Relaxed structures from a DFT study of TiF4 adsorbed on α-cristobalite SiO2(101) with 2.4 OSiMe3 and 2.4 OH per nm²

They can include metastable forms and reference structures, such as a clean host or a free molecule. Learned potentials proposed many of the starting structures, and made any amorphous part.

A slab (C12F4H48O64Si36Ti), relaxed in r2SCAN+rVV10 with the first 40 atoms held:
165
Lattice="12.8567 0 0 -2.0524 12.6918 0 0 0 29" pbc="T T F"
H 7.08 2.814 5
H 3.353 5.987 5
H -0.375 9.16 5
H 8.755 12.333 5
H 1.73 0.184 5.474
H 10.859 3.357 5.474
H 7.132 6.53 5.474
H 3.405 9.703 5.474
O 5.86 1.102 6.332
O 2.133 4.275 6.332
O 11.262 7.448 6.332
O 7.535 10.621 6.332
Si 6.589 2.542 6.355
Si 2.862 5.715 6.355
Si -0.866 8.888 6.355
Si 8.264 12.061 6.355
Si 2.254 0.294 6.843
O 9.267 0.518 6.773
Si 11.383 3.467 6.843
O 5.539 3.691 6.773
Si 7.656 6.64 6.843
O 1.812 6.864 6.773
Si 3.929 9.813 6.843
O 10.941 10.037 6.773
O 0 2.816 6.898
O 9.129 5.989 6.898
O 5.402 9.162 6.898
O 1.675 12.335 6.898
Si 5.232 0.017 7.345
O 2.383 1.84 7.29
Si 1.505 3.19 7.345
O 11.512 5.013 7.29
Si 10.634 6.363 7.345
O 7.785 8.186 7.29
Si 6.907 9.536 7.345
O 4.058 11.358 7.29
O 7.806 2.577 7.414
O 4.078 5.75 7.414
O 0.351 8.923 7.414
O 9.48 12.096 7.414
Si 9.103 1.721 7.836
Si 5.378 4.892 7.846
Si 1.649 8.069 7.838
Si 10.778 11.234 7.848
O 10.412 2.668 7.867
O 6.682 5.846 7.864
O 2.956 9.018 7.864
O -0.779 12.196 7.868
O 5.262 0.636 8.838
O 10.667 7.008 8.826
O 6.962 10.166 8.836
O 1.496 3.788 8.859
O 8.889 1.117 9.313
O 5.199 4.291 9.331
O 1.44 7.476 9.318
O 10.592 10.616 9.328
O 9.686 5.041 10.226
O 5.909 8.226 10.221
Si 4.856 0.204 10.343
Si 10.277 6.545 10.323
Si 6.544 9.708 10.327
O 2.131 11.429 10.277
O 0.524 1.906 10.405
Si 1.157 3.401 10.392
O 11.115 0.577 10.637
O 3.67 6.927 10.626
O 7.424 3.781 10.697
Si 2.18 7.53 10.75
Si 9.605 1.147 10.754
Si 5.911 4.335 10.783
O -0.075 10.069 10.757
Si -1.594 10.605 10.798
O 3.774 1.242 10.938
O 9.141 7.513 10.938
O 5.432 10.717 10.92
O 0.062 4.39 11.054
Si 5.136 7.231 11.237
O 6.163 0.245 11.286
Si 12.572 0.821 11.262
O 9.711 2.651 11.341
O 2.482 3.476 11.301
Si 8.916 4.057 11.257
O 11.584 6.627 11.261
O 2.273 9.038 11.329
O 7.812 9.742 11.319
Si 1.411 10.41 11.312
O 5.96 5.848 11.36
O -1.537 12.129 11.373
O 8.761 0.218 11.753
O 5.067 3.403 11.784
O 1.33 6.615 11.757
O 10.393 9.673 11.773
Si 5.34 12.046 11.84
Si 3.691 2.559 11.872
Si -0.047 5.783 11.886
Si 9.017 8.827 11.889
O 5.064 7.845 12.735
O 12.444 1.316 12.847
O 8.945 4.652 12.761
O 1.419 10.986 12.821
H 8.503 5.486 12.943
H 4.689 8.723 12.859
H 12.062 2.182 13.039
H 0.786 11.653 13.113
O 3.426 2.139 13.394
O 8.737 8.356 13.388
H -0.103 8.642 13.406
O 5.123 11.628 13.371
O -0.278 5.527 13.454
H 7.517 1.978 13.655
F 9.424 11.593 13.68
H 5.801 1.661 13.921
H 11.109 8.26 13.918
H 4.098 5.108 14.138
C -0.707 8.26 14.234
F -0.631 12.562 14.185
H 6.934 5.987 14.318
H 2.277 7.137 14.306
C 6.79 1.575 14.368
H 1.107 3.892 14.393
H 6.382 9.846 14.364
H 5.453 4.092 14.626
Ti 10.496 12.631 14.619
H 9.575 0.452 14.718
Si -0.088 6.583 14.745
Si 5.183 12.509 14.79
Si 3.325 2.867 14.889
C 4.428 4.369 14.874
Si 8.078 8.106 14.894
H 8.515 5.626 15.053
C 7.659 6.301 15.074
H 5.64 8.418 15.081
H -0.605 8.973 15.057
C 6.508 9.078 15.125
C 1.556 3.316 15.202
C 1.709 6.811 15.181
F 11.83 1.388 15.344
H 6.829 2.217 15.252
H 0.955 2.422 15.359
C 6.926 12.579 15.437
H 2.999 11.633 15.507
H 2.192 5.924 15.585
H 7.396 11.61 15.594
H 4.438 4.862 15.849
H 10.743 5.735 15.873
H 1.785 7.605 15.93
C 4.003 11.648 15.935
H 7.166 6.166 16.041
H 3.276 0.708 16.07
H 1.475 3.903 16.119
C 11.8 5.817 16.134
H 6.513 9.567 16.101
H 9.575 9.668 16.103
H 4.319 10.612 16.073
F 10.619 11.689 16.1
H 4.875 1.435 16.235
C 3.81 1.651 16.206
H 10.217 8.028 16.173
C 9.301 8.616 16.193
H -0.695 4.808 16.342
H 9.007 0.44 16.38
H 3.95 12.118 16.919
H -0.981 6.401 17.055
H 3.522 2.052 17.182
H 8.841 8.479 17.176

A slab (C12F4H48O64Si36Ti), relaxed in r2SCAN+rVV10 with the first 40 atoms held:
165
Lattice="12.8567 0 0 -2.0524 12.6918 0 0 0 29" pbc="T T F"
H 7.08 2.814 5
H 3.353 5.987 5
H -0.375 9.16 5
H 8.755 12.333 5
H 1.73 0.184 5.474
H 10.859 3.357 5.474
H 7.132 6.53 5.474
H 3.405 9.703 5.474
O 5.86 1.102 6.332
O 2.133 4.275 6.332
O 11.262 7.448 6.332
O 7.535 10.621 6.332
Si 6.589 2.542 6.355
Si 2.862 5.715 6.355
Si -0.866 8.888 6.355
Si 8.264 12.061 6.355
Si 2.254 0.294 6.843
O 9.267 0.518 6.773
Si 11.383 3.467 6.843
O 5.539 3.691 6.773
Si 7.656 6.64 6.843
O 1.812 6.864 6.773
Si 3.929 9.813 6.843
O 10.941 10.037 6.773
O 0 2.816 6.898
O 9.129 5.989 6.898
O 5.402 9.162 6.898
O 1.675 12.335 6.898
Si 5.232 0.017 7.345
O 2.383 1.84 7.29
Si 1.505 3.19 7.345
O 11.512 5.013 7.29
Si 10.634 6.363 7.345
O 7.785 8.186 7.29
Si 6.907 9.536 7.345
O 4.058 11.358 7.29
O 7.806 2.577 7.414
O 4.078 5.75 7.414
O 0.351 8.923 7.414
O 9.48 12.096 7.414
Si 9.103 1.721 7.836
Si 5.378 4.892 7.846
Si 1.649 8.069 7.838
Si 10.778 11.233 7.848
O 10.412 2.668 7.867
O 6.682 5.846 7.864
O 2.956 9.018 7.864
O -0.779 12.196 7.868
O 5.262 0.635 8.839
O 10.666 7.007 8.827
O 6.962 10.165 8.836
O 1.497 3.789 8.858
O 8.887 1.116 9.313
O 5.198 4.291 9.332
O 1.439 7.477 9.318
O 10.592 10.615 9.328
O 9.689 5.039 10.227
O 5.913 8.223 10.222
Si 4.857 0.201 10.343
Si 10.279 6.543 10.324
Si 6.546 9.705 10.327
O 2.134 11.425 10.276
O 0.526 1.904 10.4
Si 1.158 3.399 10.391
O 11.115 0.577 10.631
O 3.671 6.928 10.623
O 7.424 3.782 10.696
Si 2.18 7.529 10.75
Si 9.605 1.145 10.753
Si 5.91 4.333 10.784
O -0.076 10.069 10.756
Si -1.594 10.605 10.798
O 3.774 1.237 10.939
O 9.143 7.51 10.941
O 5.432 10.712 10.921
O 0.063 4.387 11.054
Si 5.135 7.229 11.237
O 6.165 0.241 11.287
Si 12.572 0.821 11.258
O 9.71 2.648 11.342
O 2.484 3.473 11.3
Si 8.916 4.055 11.257
O 11.587 6.625 11.26
O 2.271 9.036 11.332
O 7.814 9.74 11.318
Si 1.41 10.409 11.312
O 5.957 5.845 11.364
O -1.539 12.128 11.373
O 8.763 0.214 11.751
O 5.068 3.398 11.783
O 1.333 6.611 11.756
O 10.395 9.671 11.774
Si 5.342 12.042 11.84
Si 3.692 2.555 11.872
Si -0.045 5.779 11.886
Si 9.019 8.825 11.89
O 5.061 7.845 12.734
O 12.441 1.319 12.841
O 8.944 4.648 12.761
O 1.416 10.987 12.82
H 8.498 5.48 12.944
H 4.686 8.723 12.856
H 12.056 2.184 13.032
H 0.779 11.65 13.112
O 3.424 2.134 13.394
O 8.737 8.358 13.39
H -0.101 8.636 13.407
O 5.126 11.622 13.371
O -0.278 5.522 13.453
H 7.515 1.968 13.66
F 9.404 11.601 13.67
H 5.798 1.655 13.918
H 11.11 8.257 13.919
H 4.094 5.102 14.142
C -0.706 8.255 14.235
F -0.65 12.556 14.189
H 6.934 5.985 14.314
H 2.277 7.129 14.316
C 6.785 1.566 14.37
H 1.096 3.877 14.398
H 6.379 9.843 14.367
H 5.449 4.085 14.629
Ti 10.474 12.636 14.613
H 9.564 0.454 14.75
Si -0.091 6.576 14.746
Si 5.174 12.499 14.792
Si 3.322 2.859 14.89
C 4.423 4.362 14.876
Si 8.078 8.104 14.895
H 8.517 5.623 15.049
C 7.66 6.298 15.071
H 5.639 8.409 15.076
H -0.602 8.967 15.059
C 6.505 9.071 15.126
C 1.552 3.302 15.205
C 1.706 6.799 15.188
F 11.81 1.398 15.331
H 6.82 2.207 15.254
H 0.957 2.405 15.363
H 2.985 11.619 15.487
C 6.91 12.57 15.456
H 2.186 5.909 15.588
H 7.385 11.603 15.608
H 4.434 4.854 15.853
H 10.737 5.726 15.867
H 1.782 7.589 15.942
C 3.986 11.633 15.924
H 7.167 6.16 16.038
H 3.271 0.699 16.068
H 1.47 3.888 16.123
C 11.793 5.808 16.131
H 6.505 9.557 16.104
H 9.571 9.663 16.111
H 4.302 10.597 16.06
F 10.583 11.697 16.098
H 4.871 1.425 16.235
C 3.806 1.642 16.206
H 10.216 8.024 16.174
C 9.299 8.611 16.196
H -0.702 4.799 16.338
H 8.979 0.421 16.405
H 3.924 12.099 16.909
H -0.99 6.39 17.053
H 3.518 2.042 17.182
H 8.838 8.468 17.179

A slab (C12F4H48O64Si36Ti), relaxed in r2SCAN+rVV10 with the first 40 atoms held:
165
Lattice="12.8567 0 0 -2.0524 12.6918 0 0 0 29" pbc="T T F"
H 7.08 2.814 5
H 3.353 5.987 5
H -0.375 9.16 5
H 8.755 12.333 5
H 1.73 0.184 5.474
H 10.859 3.357 5.474
H 7.132 6.53 5.474
H 3.405 9.703 5.474
O 5.86 1.102 6.332
O 2.133 4.275 6.332
O 11.262 7.448 6.332
O 7.535 10.621 6.332
Si 6.589 2.542 6.355
Si 2.862 5.715 6.355
Si -0.866 8.888 6.355
Si 8.264 12.061 6.355
Si 2.254 0.294 6.843
O 9.267 0.518 6.773
Si 11.383 3.467 6.843
O 5.539 3.691 6.773
Si 7.656 6.64 6.843
O 1.812 6.864 6.773
Si 3.929 9.813 6.843
O 10.941 10.037 6.773
O 0 2.816 6.898
O 9.129 5.989 6.898
O 5.402 9.162 6.898
O 1.675 12.335 6.898
Si 5.232 0.017 7.345
O 2.383 1.84 7.29
Si 1.505 3.19 7.345
O 11.512 5.013 7.29
Si 10.634 6.363 7.345
O 7.785 8.186 7.29
Si 6.907 9.536 7.345
O 4.058 11.358 7.29
O 7.806 2.577 7.414
O 4.078 5.75 7.414
O 0.351 8.923 7.414
O 9.48 12.096 7.414
Si 9.106 1.724 7.833
Si 5.377 4.892 7.842
Si 1.649 8.064 7.839
O 10.412 2.673 7.864
O 6.68 5.846 7.865
O 2.952 9.02 7.868
Si 10.778 11.236 7.853
O -0.771 12.187 7.865
O 5.257 0.639 8.841
O 1.556 3.811 8.84
O 10.68 7.004 8.83
O 6.884 10.152 8.851
O 8.903 1.126 9.309
O 5.184 4.269 9.315
O 1.445 7.445 9.314
O 10.591 10.645 9.347
O 0.553 1.85 10.245
O 9.631 5.054 10.192
O 2.145 11.39 10.236
Si 4.858 0.179 10.333
Si 1.171 3.341 10.337
Si 10.274 6.534 10.322
O 5.88 8.213 10.284
Si 6.502 9.701 10.362
O 11.136 0.593 10.647
Si 9.633 1.163 10.744
O 7.409 3.731 10.682
O 3.655 6.896 10.691
Si 5.898 4.291 10.763
Si 2.152 7.463 10.763
O -0.108 10.1 10.787
Si -1.623 10.672 10.832
O 9.179 7.543 10.941
O 3.744 1.153 10.977
O 0.05 4.327 10.954
O 5.415 10.688 11.052
Si 8.893 4.06 11.237
Si 1.408 10.369 11.239
O 6.143 0.209 11.296
Si 12.598 0.895 11.273
O 9.712 2.67 11.335
O 2.46 3.405 11.302
O 5.97 5.801 11.336
O 11.57 6.546 11.278
Si 5.132 7.185 11.292
O 2.2 8.983 11.329
O 7.817 9.759 11.287
O -1.531 12.178 11.415
O 8.766 0.218 11.704
O 5.051 3.34 11.743
O 1.297 6.544 11.765
O 10.365 9.743 11.817
Si 3.676 2.503 11.878
Si -0.06 5.667 11.856
Si 9.012 8.854 11.882
Si 5.345 12.074 11.892
O 8.908 4.701 12.726
O 12.541 1.546 12.754
O 5.12 7.726 12.806
O 1.46 11.039 12.767
H 1.123 11.946 12.823
H 12.197 2.439 12.854
H 8.365 5.477 12.895
H 4.473 8.379 13.11
H 7.668 2.283 13.182
O 3.437 2.087 13.409
O -0.278 5.253 13.391
O 8.693 8.396 13.377
H -0.327 8.271 13.472
O 5.168 11.886 13.486
H 3.308 5.177 13.684
H 10.853 7.809 13.757
F 3.265 9.376 13.82
H 6.158 1.959 14.026
H 8.036 12.009 14.032
H 10.153 1.07 14.08
C 7.244 1.965 14.134
H 4.911 4.589 14.136
H 6.643 6.217 14.102
H 6.117 9.697 14.111
C -1.019 7.858 14.213
H 0.806 3.439 14.529
C 3.874 4.667 14.47
C 9.731 0.194 14.576
Si 7.86 0.276 14.623
F 2.501 12.358 14.722
Si 3.221 2.957 14.823
Si -0.431 6.193 14.771
Si 7.951 8.188 14.848
Ti 2.375 10.597 14.784
H 7.514 2.723 14.874
C 7.305 6.444 14.94
H 1.935 6.885 14.938
H 8.102 5.699 14.993
H -1.061 8.57 15.036
C 6.598 9.438 15.052
H 1.078 1.828 15.191
C 1.412 2.868 15.233
H 10.274 5.138 15.348
F 0.758 10.127 15.273
H 3.862 5.308 15.353
H 7.008 10.352 15.482
H 10.15 0.153 15.585
C 1.202 6.449 15.621
H 5.823 9.071 15.731
C 11.238 5.254 15.849
H 6.706 6.331 15.848
H 11.631 4.252 16.041
H 1.629 5.541 16.044
H 5.239 2.166 16.068
H 9.677 9.441 16.107
C 4.166 2.225 16.247
H 1.215 3.243 16.24
C 9.184 8.472 16.213
H 9.952 7.703 16.267
F 3.205 10.287 16.302
C 5.226 12.566 16.341
H 1.051 7.162 16.438
H 6.21 0.029 16.48
H 3.808 1.229 16.51
H 5.466 11.551 16.655
H 11.074 5.737 16.814
H 7.801 0.561 17.014
H 4.01 2.874 17.114
H 8.649 8.478 17.167

A slab (C12F4H48O64Si36Ti), relaxed in r2SCAN+rVV10 with the first 40 atoms held:
165
Lattice="12.8567 0 0 -2.0524 12.6918 0 0 0 29" pbc="T T F"
H 7.08 2.814 5
H 3.353 5.987 5
H -0.375 9.16 5
H 8.755 12.333 5
H 1.73 0.184 5.474
H 10.859 3.357 5.474
H 7.132 6.53 5.474
H 3.405 9.703 5.474
O 5.86 1.102 6.332
O 2.133 4.275 6.332
O 11.262 7.448 6.332
O 7.535 10.621 6.332
Si 6.589 2.542 6.355
Si 2.862 5.715 6.355
Si -0.866 8.888 6.355
Si 8.264 12.061 6.355
Si 2.254 0.294 6.843
O 9.267 0.518 6.773
Si 11.383 3.467 6.843
O 5.539 3.691 6.773
Si 7.656 6.64 6.843
O 1.812 6.864 6.773
Si 3.929 9.813 6.843
O 10.941 10.037 6.773
O 0 2.816 6.898
O 9.129 5.989 6.898
O 5.402 9.162 6.898
O 1.675 12.335 6.898
Si 5.232 0.017 7.345
O 2.383 1.84 7.29
Si 1.505 3.19 7.345
O 11.512 5.013 7.29
Si 10.634 6.363 7.345
O 7.785 8.186 7.29
Si 6.907 9.536 7.345
O 4.058 11.358 7.29
O 7.806 2.577 7.414
O 4.078 5.75 7.414
O 0.351 8.923 7.414
O 9.48 12.096 7.414
Si 9.103 1.721 7.836
Si 5.378 4.892 7.846
Si 1.649 8.069 7.838
Si 10.778 11.233 7.848
O 10.412 2.668 7.867
O 6.682 5.846 7.864
O 2.956 9.018 7.864
O -0.779 12.196 7.868
O 5.262 0.635 8.839
O 10.666 7.007 8.827
O 6.963 10.165 8.836
O 1.497 3.789 8.858
O 8.887 1.116 9.313
O 5.198 4.291 9.332
O 1.439 7.477 9.318
O 10.592 10.615 9.328
O 9.685 5.041 10.227
O 5.909 8.225 10.221
Si 4.855 0.203 10.343
Si 10.276 6.544 10.324
Si 6.543 9.707 10.327
O 2.13 11.428 10.277
O 0.523 1.906 10.401
Si 1.156 3.4 10.391
O 11.113 0.576 10.634
O 3.669 6.927 10.626
O 7.422 3.781 10.698
Si 9.603 1.146 10.753
Si 5.909 4.335 10.784
Si 2.179 7.53 10.75
O -0.077 10.068 10.759
Si -1.595 10.605 10.798
O 3.772 1.241 10.937
O 9.141 7.513 10.939
O 5.43 10.716 10.918
O 0.061 4.39 11.052
Si 5.135 7.231 11.237
O 6.161 0.242 11.289
Si 12.57 0.821 11.259
O 9.71 2.649 11.34
O 2.48 3.474 11.302
Si 8.915 4.056 11.258
O 11.583 6.626 11.262
O 2.271 9.038 11.331
O 7.81 9.741 11.32
Si 1.409 10.41 11.313
O 5.957 5.847 11.362
O -1.539 12.129 11.373
O 8.76 0.217 11.752
O 5.065 3.401 11.784
O 1.329 6.614 11.757
O 10.391 9.674 11.775
Si 5.34 12.044 11.84
Si 3.689 2.557 11.872
Si -0.047 5.781 11.886
Si 9.016 8.827 11.89
O 5.063 7.846 12.735
O 12.441 1.319 12.842
O 8.944 4.649 12.762
O 1.416 10.988 12.821
H 8.498 5.481 12.946
H 4.689 8.725 12.858
H 12.053 2.183 13.033
H 0.779 11.65 13.114
O 3.422 2.134 13.394
O 8.735 8.357 13.39
H -0.104 8.636 13.408
O 5.125 11.621 13.37
O -0.279 5.522 13.453
H 7.512 1.967 13.66
F 9.404 11.601 13.672
H 5.795 1.652 13.92
H 11.107 8.256 13.919
H 4.093 5.101 14.145
C -0.709 8.254 14.236
F -0.65 12.557 14.19
H 6.933 5.984 14.316
H 2.273 7.133 14.318
C 6.783 1.565 14.37
H 1.097 3.88 14.401
H 6.378 9.844 14.367
H 5.448 4.084 14.632
Ti 10.475 12.636 14.614
H 9.562 0.455 14.749
Si -0.093 6.575 14.746
Si 5.174 12.498 14.792
Si 3.321 2.858 14.891
C 4.422 4.36 14.879
Si 8.076 8.104 14.895
H 8.516 5.624 15.051
C 7.659 6.298 15.073
H 5.637 8.411 15.077
H -0.606 8.966 15.06
C 6.503 9.073 15.126
C 1.551 3.304 15.207
C 1.703 6.8 15.189
F 11.811 1.398 15.332
H 6.819 2.205 15.255
H 0.954 2.408 15.364
H 2.985 11.616 15.488
C 6.91 12.57 15.455
H 2.184 5.91 15.586
H 7.386 11.602 15.605
H 4.432 4.851 15.856
H 10.734 5.725 15.866
H 1.777 7.588 15.945
C 3.985 11.631 15.925
H 7.165 6.16 16.04
H 3.27 0.696 16.065
H 1.471 3.889 16.126
C 11.79 5.807 16.131
H 6.505 9.559 16.104
H 9.571 9.664 16.11
H 4.303 10.595 16.062
F 10.585 11.697 16.099
H 4.869 1.423 16.237
C 3.804 1.639 16.206
H 10.213 8.024 16.175
C 9.297 8.612 16.196
H -0.705 4.797 16.337
H 8.979 0.419 16.405
H 3.923 12.098 16.91
H -0.994 6.388 17.053
H 3.513 2.037 17.181
H 8.836 8.472 17.178

A slab (C12F4H48O64Si36Ti), relaxed in r2SCAN+rVV10 with the first 40 atoms held:
165
Lattice="12.8567 0 0 -2.0524 12.6918 0 0 0 29" pbc="T T F"
H 7.08 2.814 5
H 3.353 5.987 5
H -0.375 9.16 5
H 8.755 12.333 5
H 1.73 0.184 5.474
H 10.859 3.357 5.474
H 7.132 6.53 5.474
H 3.405 9.703 5.474
O 5.86 1.102 6.332
O 2.133 4.275 6.332
O 11.262 7.448 6.332
O 7.535 10.621 6.332
Si 6.589 2.542 6.355
Si 2.862 5.715 6.355
Si -0.866 8.888 6.355
Si 8.264 12.061 6.355
Si 2.254 0.294 6.843
O 9.267 0.518 6.773
Si 11.383 3.467 6.843
O 5.539 3.691 6.773
Si 7.656 6.64 6.843
O 1.812 6.864 6.773
Si 3.929 9.813 6.843
O 10.941 10.037 6.773
O 0 2.816 6.898
O 9.129 5.989 6.898
O 5.402 9.162 6.898
O 1.675 12.335 6.898
Si 5.232 0.017 7.345
O 2.383 1.84 7.29
Si 1.505 3.19 7.345
O 11.512 5.013 7.29
Si 10.634 6.363 7.345
O 7.785 8.186 7.29
Si 6.907 9.536 7.345
O 4.058 11.358 7.29
O 7.806 2.577 7.414
O 4.078 5.75 7.414
O 0.351 8.923 7.414
O 9.48 12.096 7.414
Si 9.103 1.722 7.835
Si 5.377 4.892 7.846
Si 1.648 8.069 7.84
O 10.41 2.67 7.867
O 6.681 5.845 7.866
O 2.957 9.015 7.865
Si 10.778 11.235 7.856
O -0.774 12.19 7.865
O 5.28 0.634 8.835
O 10.677 7 8.828
O 6.943 10.15 8.845
O 1.522 3.796 8.853
O 8.871 1.123 9.31
O 5.179 4.297 9.332
O 1.428 7.487 9.325
O 10.588 10.65 9.351
O 9.608 5.071 10.222
O 2.111 11.411 10.239
Si 4.832 0.189 10.319
O 0.477 1.89 10.311
Si 10.247 6.555 10.317
O 5.869 8.228 10.253
Si 6.505 9.711 10.337
Si 1.118 3.373 10.362
O 11.082 0.573 10.645
O 7.373 3.772 10.732
O 3.628 6.938 10.676
Si 9.588 1.162 10.751
Si 5.862 4.329 10.797
Si 2.132 7.53 10.775
O -0.119 10.111 10.807
Si -1.63 10.679 10.841
O 3.726 1.225 10.871
O 9.134 7.572 10.892
O 5.393 10.73 10.92
O 0.019 4.386 10.982
O 6.102 0.238 11.311
Si 12.529 0.889 11.299
O 9.681 2.672 11.331
O 2.407 3.429 11.335
Si 8.872 4.069 11.261
O 11.529 6.605 11.291
Si 5.1 7.231 11.272
O 7.76 9.756 11.347
Si 1.385 10.429 11.31
O 5.91 5.839 11.386
O 2.204 9.034 11.372
O -1.572 12.191 11.426
O 8.715 0.246 11.742
Si 3.64 2.513 11.843
O 4.998 3.389 11.777
O 1.275 6.6 11.765
O 10.334 9.752 11.813
Si 5.307 12.062 11.837
Si -0.089 5.74 11.867
Si 8.992 8.853 11.877
O 12.393 1.515 12.792
O 8.911 4.673 12.765
O 5.05 7.84 12.775
O 1.442 11.064 12.802
H 12.016 2.397 12.871
H 8.471 5.511 12.933
H 4.661 8.711 12.903
H 1.057 11.935 12.945
O 3.417 1.988 13.346
O -0.314 5.4 13.422
O 8.721 8.323 13.362
O 5.123 11.667 13.384
H 0.029 8.479 13.469
H 7.633 2.098 13.64
H 5.936 1.72 13.941
H 11.187 8.205 13.855
H 3.866 4.966 14.151
C -0.656 8.127 14.245
H 6.404 9.879 14.341
H 9.822 0.393 14.385
C 6.94 1.657 14.363
H 0.949 3.636 14.388
H 6.862 6.057 14.424
H 2.25 6.772 14.582
H 5.249 4.013 14.687
Si 5.376 12.594 14.748
H 0.895 1.945 14.835
Si -0.191 6.401 14.759
Si 3.203 2.671 14.852
C 4.202 4.242 14.898
Si 8.099 8.137 14.888
C 1.374 2.9 15.071
H 8.462 5.638 15.075
C 7.639 6.35 15.138
H 5.673 8.495 15.147
H -0.566 8.822 15.084
C 6.552 9.142 15.129
F 10.492 12.184 15.147
C 7.192 12.627 15.192
H 6.976 2.282 15.26
C 1.563 6.469 15.376
H 7.601 11.64 15.407
H 10.518 5.626 15.718
H 1.909 5.521 15.784
H 9.745 9.706 15.832
H 3.313 11.726 15.765
H 4.156 4.73 15.874
H 3.346 0.482 15.993
C 11.559 5.642 16.044
H 9.341 0.561 16.084
C 3.787 1.47 16.141
H 1.117 3.184 16.094
H 7.196 6.245 16.133
C 9.38 8.713 16.109
H 6.602 9.672 16.082
C 4.353 11.812 16.085
H 4.869 1.363 16.152
H 11.858 4.607 16.225
H 1.63 7.218 16.17
H 10.24 8.048 16.168
H 4.714 10.807 16.306
F 11.435 1.945 16.394
Ti 12.198 0.38 16.615
H 11.61 6.179 16.994
H 4.375 12.39 17.011
H 3.472 1.815 17.13
H 8.938 8.786 17.106
F 0.861 0.646 17.443
F 9.193 12.078 17.697
